Relaxed structures from a DFT study of interstitial H near the interface of pseudomorphic Al0.25Ga0.75N on GaN(0001)

They can include metastable forms and reference structures, such as a clean host or a free molecule. Learned potentials proposed many of the starting structures, and made any amorphous part.

A periodic cell (Al20Ga140HN160, charge -1), relaxed in HSE06:
321
Lattice="12.7344 0 0 0 11.0283 0 0 0 25.7721" pbc="T T T"
N -0.001 1.844 0.72
N 3.178 1.842 0.675
N 6.363 1.842 0.715
N 9.549 1.84 0.671
N 1.587 4.597 0.714
N 4.773 4.597 0.716
N 7.954 4.598 0.715
N 11.143 4.597 0.716
N 3.18 7.356 0.714
N 6.362 7.356 0.674
N 9.55 7.358 0.718
N 12.732 7.354 0.669
N 1.591 10.11 0.715
N 4.769 10.108 0.719
N 7.958 10.108 0.717
N 11.139 10.108 0.719
Ga 1.593 0.923 1.335
Ga 4.767 0.924 1.331
Ga 7.96 0.924 1.329
Ga 11.135 0.924 1.331
Ga 3.18 3.674 1.334
Ga 6.364 3.678 1.342
Ga 9.547 3.673 1.329
Ga 12.732 3.679 1.347
Ga 1.584 6.438 1.332
Ga 4.776 6.438 1.333
Ga 7.951 6.439 1.33
Ga 11.145 6.438 1.333
Ga 3.18 9.191 1.346
Ga 6.364 9.188 1.335
Ga 9.547 9.193 1.348
Ga 12.732 9.186 1.333
N 1.59 0.922 3.295
N 4.77 0.922 3.293
N 7.957 0.922 3.292
N 11.138 0.922 3.293
N 3.18 3.677 3.294
N 6.364 3.679 3.3
N 9.548 3.676 3.291
N 12.732 3.679 3.302
N 1.587 6.436 3.292
N 4.773 6.437 3.293
N 7.954 6.437 3.292
N 11.142 6.437 3.294
N 3.18 9.192 3.302
N 6.364 9.191 3.295
N 9.547 9.193 3.303
N 12.732 9.19 3.294
Ga 3.18 1.84 3.93
Ga 6.364 1.839 3.925
Ga 9.547 1.841 3.928
Ga 12.731 1.839 3.926
Ga 1.589 4.598 3.928
Ga 4.772 4.598 3.926
Ga 7.957 4.598 3.924
Ga 11.138 4.598 3.926
Ga 3.18 7.353 3.927
Ga 6.364 7.354 3.929
Ga 9.547 7.353 3.926
Ga 12.732 7.354 3.93
Ga 1.588 10.112 3.928
Ga 4.773 10.112 3.926
Ga 7.955 10.113 3.926
Ga 11.141 10.112 3.926
N 3.18 1.84 5.886
N 6.364 1.84 5.883
N 9.548 1.84 5.885
N 12.731 1.84 5.884
N 1.589 4.598 5.885
N 4.772 4.598 5.884
N 7.956 4.597 5.883
N 11.139 4.598 5.884
N 3.18 7.354 5.885
N 6.364 7.354 5.886
N 9.548 7.354 5.884
N 12.732 7.355 5.886
N 1.588 10.112 5.885
N 4.772 10.112 5.884
N 7.955 10.112 5.884
N 11.14 10.112 5.884
Ga 1.588 0.921 6.52
Ga 4.772 0.921 6.52
Ga 7.955 0.921 6.519
Ga 11.14 0.921 6.519
Ga 3.18 3.679 6.52
Ga 6.364 3.678 6.518
Ga 9.547 3.679 6.519
Ga 12.731 3.678 6.52
Ga 1.589 6.436 6.521
Ga 4.771 6.435 6.52
Ga 7.956 6.435 6.518
Ga 11.139 6.435 6.52
Ga 3.18 9.193 6.521
Ga 6.364 9.193 6.519
Ga 9.547 9.193 6.519
Ga 12.731 9.193 6.521
N 1.588 0.921 8.474
N 4.771 0.921 8.474
N 7.955 0.921 8.473
N 11.14 0.921 8.473
N 3.18 3.678 8.474
N 6.363 3.678 8.475
N 9.548 3.679 8.473
N 12.731 3.678 8.476
N 1.589 6.436 8.475
N 4.771 6.436 8.474
N 7.956 6.435 8.472
N 11.14 6.436 8.474
N 3.179 9.193 8.477
N 6.363 9.193 8.473
N 9.548 9.193 8.475
N 12.732 9.193 8.475
Ga 3.18 1.84 9.111
Ga 6.363 1.839 9.112
Ga 9.548 1.84 9.11
Ga 12.731 1.839 9.113
Ga 1.59 4.598 9.114
Ga 4.77 4.598 9.113
Ga 7.957 4.598 9.111
Ga 11.139 4.598 9.113
Ga 3.18 7.354 9.115
Ga 6.364 7.354 9.109
Ga 9.547 7.353 9.112
Ga 12.731 7.355 9.112
Ga 1.587 10.113 9.116
Ga 4.773 10.112 9.114
Ga 7.954 10.111 9.113
Ga 11.141 10.112 9.113
N 3.179 1.84 11.061
N 6.363 1.837 11.064
N 9.548 1.84 11.059
N 12.732 1.837 11.066
N 1.591 4.6 11.067
N 4.768 4.599 11.066
N 7.958 4.599 11.063
N 11.139 4.6 11.066
N 3.179 7.354 11.068
N 6.363 7.354 11.058
N 9.548 7.351 11.064
N 12.732 7.357 11.063
N 1.586 10.114 11.071
N 4.773 10.112 11.066
N 7.953 10.11 11.066
N 11.143 10.113 11.066
Ga 1.59 0.923 11.715
Ga 4.769 0.922 11.71
Ga 7.957 0.921 11.706
Ga 11.138 0.922 11.709
Ga 3.179 3.675 11.709
Ga 6.363 3.678 11.694
Ga 9.548 3.676 11.706
Ga 12.732 3.677 11.697
Ga 1.586 6.437 11.712
Ga 4.774 6.438 11.708
Ga 7.954 6.437 11.707
Ga 11.141 6.439 11.708
Ga 3.18 9.194 11.703
Ga 6.362 9.188 11.709
Ga 9.549 9.191 11.698
Ga 12.73 9.192 11.714
N 0.001 3.675 13.638
N 6.361 3.679 13.634
N 3.179 9.195 13.647
N 9.552 9.189 13.639
N 1.617 0.94 13.672
N 4.739 0.937 13.663
N 7.985 0.934 13.658
N 11.11 0.938 13.662
N 3.177 3.641 13.663
N 9.55 3.645 13.658
N 1.558 6.455 13.668
N 4.801 6.456 13.662
N 7.925 6.455 13.659
N 11.171 6.458 13.661
N 6.359 9.154 13.663
N 12.73 9.161 13.671
Al 3.181 1.84 14.281
Ga 6.362 1.841 14.282
Al 9.547 1.839 14.267
Ga 12.727 1.841 14.298
Ga 1.587 4.596 14.29
Ga 4.769 4.599 14.278
Ga 7.954 4.597 14.281
Ga 11.147 4.6 14.277
Ga 3.181 7.359 14.293
Al 6.365 7.351 14.277
Ga 9.546 7.353 14.293
Al 12.731 7.358 14.277
Ga 1.59 10.113 14.296
Ga 4.771 10.113 14.296
Ga 7.957 10.102 14.279
Ga 11.135 10.114 14.298
N 9.544 1.84 16.148
N 3.183 1.84 16.173
N 6.364 1.874 16.223
N 12.724 1.875 16.25
N 1.56 4.584 16.241
N 4.789 4.587 16.219
N 7.925 4.576 16.222
N 11.188 4.59 16.217
N 6.366 7.344 16.168
N -0.001 7.363 16.168
N 3.18 7.396 16.244
N 9.546 7.379 16.243
N 1.618 10.099 16.247
N 4.745 10.097 16.247
N 7.986 10.069 16.218
N 11.104 10.1 16.25
Ga 7.962 0.905 16.823
Al 6.353 3.683 16.822
Ga 9.562 3.678 16.822
Al 12.733 3.681 16.845
Al 9.545 9.183 16.848
Ga 1.594 0.932 16.86
Ga 4.778 0.933 16.875
Ga 11.109 0.938 16.881
Ga 3.182 3.671 16.851
Ga 1.581 6.445 16.852
Ga 4.779 6.438 16.851
Ga 7.948 6.42 16.873
Ga 11.15 6.44 16.85
Al 3.182 9.2 16.852
Ga 6.365 9.174 16.852
Ga 12.727 9.193 16.858
N 7.981 0.842 18.736
N 0.014 3.682 18.735
N 6.301 3.712 18.678
N 9.626 3.691 18.735
N 3.18 9.204 18.742
N 9.554 9.166 18.738
N 1.615 0.949 18.813
N 4.763 0.955 18.823
N 11.057 0.968 18.831
N 3.17 3.643 18.806
N 7.923 6.418 18.823
N 1.556 6.463 18.808
N 4.792 6.46 18.806
N 11.187 6.468 18.804
N 6.354 9.129 18.806
N 12.727 9.172 18.812
Al 3.193 1.841 19.411
Ga 6.467 1.899 19.441
Ga 12.702 1.85 19.412
Ga 7.955 4.473 19.441
Ga 1.584 4.596 19.411
Ga 4.769 4.597 19.4
Ga 11.167 4.606 19.396
Al 6.37 7.33 19.411
Ga 9.54 7.337 19.411
Ga 3.181 7.373 19.411
Al 12.732 7.369 19.41
Ga 1.594 10.119 19.413
Ga 4.777 10.123 19.41
Ga 7.961 10.076 19.396
Ga 11.112 10.131 19.412
Al 9.409 1.918 19.456
H 7.977 2.745 20.072
N 3.174 1.84 21.305
N 0 7.353 21.302
N 6.361 7.361 21.306
N 9.59 1.816 21.364
N 0.004 1.878 21.376
N 6.325 1.854 21.426
N 1.558 4.579 21.373
N 4.807 4.577 21.369
N 7.925 4.624 21.426
N 11.173 4.579 21.367
N 3.18 7.389 21.373
N 9.553 7.399 21.375
N 1.621 10.092 21.375
N 4.733 10.086 21.374
N 7.988 10.093 21.368
N 11.114 10.087 21.376
Ga 1.596 0.928 21.97
Ga 4.749 0.915 21.983
Ga 7.963 0.935 21.974
Ga 11.151 0.915 21.987
Ga 3.185 3.668 21.969
Al 6.373 3.673 21.977
Ga 9.539 3.665 21.974
Al 12.729 3.678 21.971
Ga 1.582 6.437 21.969
Ga 4.784 6.437 21.969
Ga 11.145 6.437 21.967
Ga 7.95 6.459 21.984
Al 3.18 9.189 21.972
Ga 6.363 9.19 21.967
Al 9.549 9.198 21.97
Ga 12.731 9.181 21.969
N 1.623 0.94 23.935
N 4.727 0.934 23.95
N 7.99 0.939 23.943
N 3.18 3.638 23.933
N 9.55 3.641 23.943
N 6.362 3.68 23.88
N 12.732 3.678 23.87
N 1.555 6.454 23.932
N 4.807 6.456 23.933
N 11.175 6.456 23.933
N -0.001 9.15 23.933
N 3.179 9.19 23.871
N 6.362 9.155 23.934
N 9.55 9.195 23.871
N 11.117 0.935 23.952
N 7.922 6.469 23.95
Ga 0 1.845 24.534
Al 3.178 1.839 24.544
Ga 6.361 1.842 24.524
Al 9.551 1.838 24.536
Ga 1.585 4.594 24.527
Ga 4.777 4.595 24.529
Ga 7.952 4.6 24.524
Ga 11.144 4.595 24.529
Ga 3.18 7.357 24.527
Al 6.363 7.359 24.542
Ga 9.55 7.364 24.531
Al 12.732 7.353 24.538
Ga 1.593 10.109 24.528
Ga 4.766 10.106 24.533
Ga 7.96 10.11 24.529
Ga 11.138 10.106 24.533

A periodic cell (Al40Ga280HN320, charge +1), relaxed in HSE06:
641
Lattice="12.7344 11.0283 0 -12.7344 11.0283 0 0 0 25.7721" pbc="T T T"
N -0.001 1.841 0.713
N -4.778 4.595 0.711
N -1.591 4.594 0.712
N 1.589 4.595 0.715
N 4.773 4.596 0.729
N -6.368 7.353 0.67
N -3.184 7.355 0.713
N -0.001 7.353 0.668
N 3.182 7.355 0.714
N 6.366 7.352 0.67
N -11.141 10.109 0.714
N -7.962 10.105 0.728
N -4.775 10.105 0.728
N -1.595 10.109 0.715
N 1.592 10.109 0.712
N 4.772 10.108 0.712
N 7.96 10.109 0.712
N 11.14 10.109 0.712
N -9.555 12.869 0.684
N -6.368 12.869 0.731
N -3.182 12.869 0.684
N -0.001 12.869 0.713
N 3.183 12.867 0.667
N 6.366 12.869 0.711
N 9.55 12.867 0.667
N -4.775 15.625 0.729
N -1.591 15.623 0.715
N 1.589 15.622 0.712
N 4.776 15.623 0.711
N -3.184 18.384 0.714
N -0.001 18.381 0.668
N 3.182 18.383 0.713
Ga -3.185 3.671 1.336
Ga -4.781 6.435 1.338
Ga -1.588 6.436 1.337
Ga 1.585 6.437 1.339
Ga 4.778 6.441 1.345
Ga 0 9.185 1.338
Ga 6.366 9.186 1.337
Ga -11.143 11.949 1.345
Ga -1.594 11.949 1.345
Ga 1.597 11.951 1.337
Ga 4.77 11.951 1.336
Ga 7.962 11.951 1.336
Ga 11.135 11.951 1.337
Ga 3.183 14.699 1.336
Ga 6.366 14.704 1.349
Ga -4.781 17.469 1.345
Ga -1.588 17.466 1.339
Ga 1.585 17.464 1.337
Ga 4.779 17.463 1.338
Ga -0.002 20.213 1.338
Ga -0.002 3.677 1.352
Ga 3.179 3.673 1.35
Ga -9.555 9.188 1.358
Ga -6.368 9.181 1.35
Ga -3.182 9.188 1.358
Ga 3.182 9.192 1.35
Ga 9.55 9.192 1.35
Ga -7.968 11.949 1.35
Ga -4.769 11.949 1.35
Ga -6.368 14.708 1.363
Ga -3.181 14.701 1.35
Ga 0 14.705 1.352
N -3.185 3.674 3.292
N -0.001 3.676 3.303
N 3.182 3.675 3.303
N -4.778 6.434 3.294
N -1.591 6.434 3.293
N 1.589 6.435 3.295
N 4.776 6.436 3.299
N -9.553 9.19 3.307
N -6.368 9.187 3.303
N -3.184 9.19 3.307
N -0.001 9.188 3.294
N 3.183 9.191 3.301
N 6.366 9.189 3.293
N 9.55 9.191 3.301
N -11.143 11.948 3.299
N -7.962 11.948 3.304
N -4.774 11.948 3.304
N -1.594 11.948 3.299
N 1.593 11.949 3.293
N 4.773 11.949 3.292
N 7.96 11.949 3.292
N 11.139 11.949 3.293
N -6.368 14.705 3.312
N -3.184 14.703 3.303
N -0.001 14.705 3.303
N 3.183 14.702 3.292
N 6.366 14.705 3.3
N -4.778 17.464 3.299
N -1.591 17.463 3.295
N 1.589 17.463 3.293
N 4.776 17.463 3.294
N -0.001 20.217 3.294
Ga -0.003 1.838 3.933
Ga -4.776 4.595 3.93
Ga -1.595 4.596 3.93
Ga 1.59 4.597 3.935
Ga 4.773 4.598 3.938
Ga -3.184 7.35 3.933
Ga -6.368 7.35 3.938
Ga -0.001 7.353 3.934
Ga 3.182 7.353 3.933
Ga 6.366 7.355 3.938
Ga -11.146 10.109 3.935
Ga -7.96 10.109 3.938
Ga -4.776 10.109 3.938
Ga -1.591 10.109 3.935
Ga 1.59 10.111 3.93
Ga 4.775 10.111 3.93
Ga 7.957 10.111 3.93
Ga 11.142 10.111 3.93
Ga -9.553 12.866 3.941
Ga -6.368 12.866 3.939
Ga -3.183 12.866 3.941
Ga 0.001 12.866 3.933
Ga 3.183 12.867 3.933
Ga 6.366 12.866 3.929
Ga 9.549 12.867 3.933
Ga -4.775 15.626 3.938
Ga -1.592 15.625 3.935
Ga 1.592 15.624 3.93
Ga 4.774 15.623 3.93
Ga -3.184 18.381 3.933
Ga -0.001 18.381 3.934
Ga 3.182 18.378 3.933
N -0.002 1.838 5.889
N -4.776 4.595 5.886
N -1.594 4.595 5.886
N 1.591 4.596 5.891
N 4.774 4.596 5.894
N -6.368 7.352 5.892
N -3.185 7.351 5.889
N -0.001 7.352 5.889
N 3.182 7.353 5.889
N 6.366 7.353 5.892
N -11.144 10.11 5.89
N -7.96 10.109 5.894
N -4.777 10.109 5.894
N -1.592 10.11 5.891
N 1.591 10.11 5.886
N 4.775 10.11 5.886
N 7.958 10.11 5.886
N 11.142 10.11 5.886
N -9.552 12.867 5.895
N -6.368 12.866 5.895
N -3.184 12.867 5.895
N -0.001 12.866 5.889
N 3.183 12.867 5.887
N 6.366 12.866 5.885
N 9.549 12.867 5.887
N -4.776 15.624 5.894
N -1.593 15.624 5.891
N 1.592 15.624 5.886
N 4.774 15.623 5.886
N -3.184 18.381 5.889
N -0.001 18.381 5.889
N 3.183 18.38 5.889
Ga -3.185 3.676 6.522
Ga -0.002 3.676 6.523
Ga 3.182 3.677 6.527
Ga -4.776 6.431 6.523
Ga -1.593 6.433 6.522
Ga 1.591 6.434 6.523
Ga 4.774 6.434 6.525
Ga -9.553 9.189 6.525
Ga -6.368 9.19 6.527
Ga -3.184 9.189 6.525
Ga 0 9.191 6.523
Ga 3.183 9.192 6.522
Ga 6.366 9.193 6.522
Ga 9.549 9.192 6.522
Ga -11.145 11.947 6.525
Ga -7.96 11.947 6.528
Ga -4.777 11.947 6.528
Ga -1.591 11.947 6.525
Ga 1.592 11.947 6.522
Ga 4.775 11.948 6.521
Ga 7.957 11.948 6.521
Ga 11.141 11.947 6.522
Ga -6.368 14.705 6.528
Ga -3.184 14.705 6.527
Ga 0 14.705 6.523
Ga 3.183 14.704 6.522
Ga 6.366 14.704 6.521
Ga -4.776 17.463 6.525
Ga -1.593 17.462 6.523
Ga 1.591 17.461 6.522
Ga 4.774 17.46 6.523
Ga -0.002 20.219 6.523
N -3.185 3.676 8.477
N -0.002 3.676 8.48
N 3.183 3.677 8.484
N -4.776 6.432 8.478
N -1.593 6.433 8.478
N 1.591 6.434 8.479
N 4.774 6.434 8.482
N -9.552 9.19 8.483
N -6.368 9.19 8.484
N -3.185 9.19 8.484
N 0 9.19 8.478
N 3.183 9.191 8.48
N 6.366 9.192 8.478
N 9.549 9.191 8.48
N -11.144 11.948 8.481
N -7.959 11.947 8.486
N -4.777 11.947 8.486
N -1.592 11.948 8.481
N 1.591 11.947 8.478
N 4.775 11.948 8.477
N 7.957 11.948 8.477
N 11.141 11.947 8.478
N -6.368 14.704 8.488
N -3.185 14.705 8.484
N 0 14.705 8.481
N 3.183 14.704 8.477
N 6.366 14.704 8.479
N -4.776 17.462 8.482
N -1.593 17.462 8.479
N 1.59 17.461 8.478
N 4.774 17.46 8.478
N -0.002 20.218 8.478
Ga -0.003 1.837 9.112
Ga -4.776 4.594 9.113
Ga -1.595 4.595 9.113
Ga 1.589 4.597 9.112
Ga 4.774 4.597 9.117
Ga -6.368 7.349 9.109
Ga -3.185 7.349 9.112
Ga -0.001 7.352 9.111
Ga 3.181 7.353 9.113
Ga 6.366 7.355 9.11
Ga -11.147 10.109 9.112
Ga -7.96 10.109 9.116
Ga -4.777 10.109 9.116
Ga -1.59 10.109 9.112
Ga 1.59 10.11 9.113
Ga 4.776 10.111 9.113
Ga 7.957 10.111 9.113
Ga 11.142 10.11 9.113
Ga -9.553 12.866 9.114
Ga -6.368 12.865 9.119
Ga -3.184 12.866 9.114
Ga 0.001 12.866 9.113
Ga 3.183 12.866 9.111
Ga 6.366 12.865 9.113
Ga 9.549 12.866 9.111
Ga -4.776 15.625 9.117
Ga -1.592 15.625 9.112
Ga 1.593 15.624 9.113
Ga 4.773 15.622 9.113
Ga -3.184 18.381 9.113
Ga -0.001 18.381 9.111
Ga 3.182 18.377 9.112
N -0.003 1.836 11.07
N -4.774 4.595 11.071
N -1.596 4.596 11.071
N 1.59 4.598 11.07
N 4.774 4.597 11.078
N -6.368 7.348 11.064
N -3.185 7.347 11.07
N -0.002 7.352 11.066
N 3.181 7.351 11.071
N 6.366 7.356 11.065
N -11.149 10.109 11.069
N -7.959 10.111 11.078
N -4.777 10.111 11.078
N -1.588 10.109 11.069
N 1.589 10.111 11.071
N 4.777 10.112 11.071
N 7.956 10.112 11.071
N 11.143 10.111 11.071
N -9.551 12.865 11.073
N -6.368 12.864 11.084
N -3.185 12.865 11.073
N 0.001 12.864 11.07
N 3.183 12.866 11.066
N 6.366 12.863 11.071
N 9.549 12.866 11.066
N -4.776 15.625 11.078
N -1.592 15.626 11.07
N 1.594 15.624 11.071
N 4.772 15.623 11.071
N -3.183 18.38 11.071
N -0.001 18.38 11.066
N 3.182 18.375 11.07
Ga -3.185 3.673 11.707
Ga -0.003 3.676 11.695
Ga 3.178 3.677 11.7
Ga -4.778 6.431 11.706
Ga -1.59 6.433 11.707
Ga 1.588 6.436 11.706
Ga 4.776 6.441 11.702
Ga -9.558 9.186 11.69
Ga -6.368 9.181 11.698
Ga -3.179 9.186 11.69
Ga 0.001 9.187 11.707
Ga 3.183 9.193 11.696
Ga 6.366 9.192 11.707
Ga 9.549 9.193 11.696
Ga -11.148 11.946 11.702
Ga -7.963 11.948 11.711
Ga -4.774 11.948 11.711
Ga -1.589 11.946 11.702
Ga 1.595 11.949 11.707
Ga 4.773 11.949 11.708
Ga 7.959 11.949 11.708
Ga 11.137 11.949 11.707
Ga -6.368 14.705 11.702
Ga -3.18 14.705 11.7
Ga 0.001 14.704 11.695
Ga 3.183 14.701 11.707
Ga 6.366 14.703 11.696
Ga -4.778 17.47 11.702
Ga -1.59 17.464 11.706
Ga 1.588 17.461 11.707
Ga 4.775 17.459 11.706
Ga -0.004 20.215 11.707
N -0.003 3.676 13.645
N -9.559 9.184 13.639
N -3.177 9.184 13.639
N 3.183 9.193 13.645
N 9.549 9.193 13.645
N 0 14.704 13.645
N 6.366 14.704 13.646
N -3.185 3.64 13.67
N 3.176 3.646 13.661
N -4.805 6.448 13.669
N -1.561 6.448 13.669
N 1.561 6.452 13.669
N 4.804 6.459 13.664
N -6.368 9.146 13.66
N 0.001 9.155 13.67
N 6.366 9.159 13.67
N -11.121 11.961 13.663
N -7.988 11.965 13.691
N -4.748 11.965 13.691
N -1.616 11.961 13.663
N 1.623 11.965 13.669
N 4.745 11.965 13.67
N 7.987 11.965 13.67
N 11.109 11.965 13.669
N -6.368 14.702 13.669
N -3.178 14.674 13.661
N 3.183 14.669 13.67
N -4.806 17.487 13.664
N -1.563 17.481 13.669
N 1.559 17.477 13.669
N 4.803 17.476 13.669
N -0.003 20.183 13.67
Al -9.57 12.873 14.249
Al -3.166 12.873 14.249
Ga -0.007 1.84 14.282
Ga -4.778 4.591 14.285
Ga -1.593 4.593 14.284
Ga 1.582 4.598 14.282
Ga 4.76 4.608 14.263
Al -6.368 7.342 14.268
Ga -3.182 7.347 14.282
Al -0.001 7.352 14.271
Ga 3.18 7.36 14.282
Al 6.366 7.358 14.268
Ga -11.146 10.106 14.281
Ga -7.965 10.086 14.259
Ga -4.771 10.086 14.259
Ga -1.59 10.106 14.281
Ga 1.593 10.11 14.284
Ga 4.773 10.111 14.285
Ga 7.959 10.111 14.285
Ga 11.139 10.11 14.284
Ga -6.368 12.868 14.287
Ga 0.005 12.868 14.282
Al 3.185 12.866 14.271
Ga 6.366 12.868 14.286
Al 9.548 12.866 14.271
Ga -4.762 15.636 14.263
Ga -1.584 15.626 14.282
Ga 1.591 15.621 14.284
Ga 4.776 15.619 14.285
Ga -3.182 18.388 14.282
Al -0.001 18.381 14.271
Ga 3.18 18.375 14.282
N -9.584 12.878 16.144
N -3.153 12.878 16.144
N -0.009 1.875 16.241
N -4.807 4.575 16.243
N -1.564 4.576 16.242
N 1.557 4.58 16.241
N 4.783 4.599 16.218
N -6.368 7.347 16.165
N -3.182 7.378 16.241
N -0.002 7.353 16.167
N 3.178 7.394 16.241
N 6.366 7.355 16.167
N -11.114 10.092 16.242
N -7.997 10.06 16.218
N -4.74 10.06 16.218
N -1.623 10.092 16.242
N 1.62 10.094 16.243
N 4.744 10.093 16.243
N 7.988 10.093 16.243
N 11.112 10.094 16.243
N 0.007 12.903 16.241
N 3.185 12.867 16.168
N 6.366 12.901 16.243
N 9.547 12.867 16.168
N -4.785 15.627 16.218
N -1.559 15.608 16.241
N 1.561 15.604 16.242
N 4.805 15.604 16.243
N -3.18 18.422 16.241
N 0 18.381 16.167
N 3.18 18.407 16.241
N -6.368 12.901 16.338
Ga -3.186 3.666 16.846
Al -0.005 3.677 16.841
Ga 3.174 3.677 16.839
Ga -4.782 6.431 16.845
Ga -1.583 6.432 16.846
Ga 1.581 6.441 16.845
Ga 4.774 6.457 16.844
Al -9.564 9.172 16.839
Ga -6.368 9.168 16.839
Al -3.172 9.172 16.839
Ga 0.003 9.181 16.846
Al 3.182 9.196 16.842
Ga 6.366 9.188 16.846
Al 9.551 9.196 16.842
Ga -11.16 11.949 16.845
Ga -8.06 11.898 16.753
Ga -4.677 11.898 16.753
Ga -1.577 11.949 16.845
Ga 1.604 11.952 16.846
Ga 4.769 11.953 16.847
Ga 7.964 11.953 16.847
Ga 11.128 11.952 16.846
Ga -3.176 14.705 16.839
Al 0.003 14.705 16.841
Ga 3.184 14.695 16.846
Al 6.366 14.702 16.843
Al -6.368 14.797 16.762
Ga -4.776 17.485 16.844
Ga -1.584 17.469 16.845
Ga 1.581 17.46 16.846
Ga 4.78 17.459 16.845
Ga -0.005 20.209 16.846
N 0.001 3.676 18.735
N -9.55 9.191 18.733
N -3.187 9.191 18.733
N 3.183 9.191 18.735
N 9.55 9.191 18.735
N -8.021 11.949 18.745
N -4.716 11.949 18.745
Ga -6.369 12.865 18.657
N -0.003 14.704 18.735
N 6.366 14.705 18.735
N -6.368 14.752 18.674
N -3.184 3.639 18.804
N 3.188 3.637 18.799
N -4.809 6.453 18.803
N -1.56 6.452 18.804
N 1.559 6.451 18.804
N 4.806 6.45 18.803
N -6.368 9.157 18.798
N -0.002 9.153 18.804
N 6.366 9.152 18.804
N -11.109 11.967 18.803
N -1.627 11.967 18.803
N 1.623 11.967 18.804
N 4.742 11.966 18.804
N 7.99 11.966 18.804
N 11.109 11.967 18.804
N -3.19 14.666 18.799
N 3.182 14.667 18.804
N -4.809 17.479 18.803
N -1.562 17.48 18.804
N 1.557 17.48 18.804
N 4.807 17.481 18.803
N -0.001 20.181 18.804
Ga -0.004 1.847 19.41
Ga -4.783 4.59 19.409
Ga -1.587 4.591 19.409
Ga 1.581 4.593 19.409
Ga 4.772 4.596 19.412
Al -6.368 7.348 19.407
Ga -3.184 7.356 19.409
Al -0.001 7.352 19.408
Ga 3.181 7.364 19.41
Al 6.366 7.355 19.408
Ga -11.139 10.104 19.409
Ga -7.966 10.095 19.409
Ga -4.771 10.095 19.409
Ga -1.598 10.104 19.409
Ga 1.598 10.107 19.41
Ga 4.768 10.107 19.41
Ga 7.964 10.107 19.41
Ga 11.134 10.107 19.41
Al -9.557 12.872 19.406
Al -3.18 12.872 19.407
Ga 0.002 12.875 19.41
Al 3.184 12.867 19.408
Ga 6.366 12.874 19.409
Al 9.549 12.867 19.408
Ga -4.775 15.625 19.412
Ga -1.584 15.621 19.409
Ga 1.585 15.619 19.409
Ga 4.781 15.618 19.409
Ga -3.183 18.392 19.41
Al -0.001 18.38 19.408
Ga 3.181 18.384 19.409
H -6.365 12.875 20.604
N -6.368 7.358 21.297
N 0 7.352 21.298
N 6.366 7.351 21.298
N -9.544 12.863 21.297
N -3.192 12.863 21.297
N 3.182 12.867 21.297
N 9.55 12.867 21.298
N -0.002 18.38 21.298
N 0 1.876 21.366
N -4.809 4.578 21.367
N -1.559 4.576 21.367
N 1.564 4.574 21.367
N 4.813 4.574 21.368
N -3.185 7.389 21.366
N 3.182 7.39 21.367
N -11.11 10.091 21.367
N -7.993 10.095 21.366
N -4.744 10.095 21.366
N -1.626 10.091 21.367
N 1.622 10.091 21.367
N 4.742 10.091 21.367
N 7.99 10.091 21.367
N 11.11 10.091 21.367
N -0.002 12.904 21.366
N 6.366 12.904 21.367
N -4.815 15.602 21.368
N -1.566 15.602 21.367
N 1.557 15.605 21.367
N 4.807 15.606 21.367
N -3.184 18.418 21.367
N 3.183 18.417 21.366
N -6.368 12.901 21.609
Ga -3.185 3.668 21.972
Al -0.001 3.677 21.974
Ga 3.183 3.668 21.981
Ga -4.784 6.436 21.973
Ga -1.584 6.436 21.973
Ga 1.583 6.438 21.974
Ga 4.779 6.446 21.976
Al -9.557 9.184 21.975
Ga -6.368 9.18 21.981
Al -3.18 9.184 21.975
Ga 0.001 9.181 21.973
Al 3.182 9.192 21.974
Ga 6.366 9.184 21.973
Al 9.55 9.192 21.974
Ga -8.021 11.92 22.038
Ga -4.715 11.92 22.039
Ga -11.144 11.951 21.974
Ga -1.593 11.951 21.974
Ga 1.6 11.952 21.973
Ga 4.767 11.953 21.972
Ga 7.965 11.953 21.972
Ga 11.132 11.952 21.973
Ga -3.185 14.696 21.981
Al -0.001 14.705 21.974
Ga 3.183 14.696 21.972
Al 6.366 14.704 21.973
Al -6.368 14.764 22.041
Ga -4.781 17.475 21.976
Ga -1.585 17.466 21.974
Ga 1.582 17.464 21.973
Ga 4.782 17.465 21.973
Ga -0.003 20.209 21.973
N -3.184 3.637 23.927
N 3.185 3.635 23.934
N 0 3.677 23.866
N -4.811 6.454 23.928
N -1.558 6.453 23.928
N 1.557 6.453 23.929
N 4.808 6.453 23.93
N -9.55 9.191 23.867
N -6.368 9.153 23.934
N -3.186 9.191 23.867
N -0.002 9.151 23.928
N 3.182 9.191 23.866
N 6.366 9.15 23.928
N 9.55 9.191 23.866
N -11.109 11.969 23.93
N -1.628 11.969 23.93
N 1.625 11.968 23.928
N 4.74 11.967 23.927
N 7.992 11.967 23.927
N 11.108 11.968 23.928
N -6.368 14.717 23.91
N -3.187 14.664 23.934
N -0.002 14.705 23.866
N 3.182 14.666 23.927
N 6.366 14.705 23.865
N -4.81 17.482 23.93
N -1.559 17.481 23.929
N 1.556 17.482 23.928
N 4.809 17.482 23.928
N 0 20.18 23.928
N -8.003 11.962 23.97
N -4.733 11.962 23.97
Ga -0.003 1.844 24.534
Ga -4.781 4.592 24.532
Ga -1.589 4.593 24.532
Ga 1.584 4.594 24.536
Al -6.368 7.35 24.544
Ga -3.184 7.355 24.534
Al -0.001 7.353 24.542
Ga 3.181 7.361 24.535
Al 6.366 7.354 24.544
Ga -11.14 10.107 24.535
Ga -1.597 10.107 24.535
Ga 1.595 10.108 24.532
Ga 4.77 10.108 24.532
Ga 7.962 10.108 24.532
Ga 11.137 10.108 24.532
Ga 0.001 12.872 24.534
Al 3.183 12.867 24.54
Ga 6.366 12.872 24.531
Al 9.549 12.867 24.54
Ga -1.586 15.622 24.536
Ga 1.587 15.621 24.532
Ga 4.779 15.62 24.532
Ga -3.183 18.389 24.535
Al -0.001 18.381 24.542
Ga 3.182 18.384 24.534
Ga 4.77 4.601 24.556
Ga -7.967 10.096 24.556
Ga -4.77 10.096 24.556
Al -9.561 12.869 24.564
Ga -6.368 12.873 24.56
Al -3.175 12.869 24.564
Ga -4.772 15.63 24.556
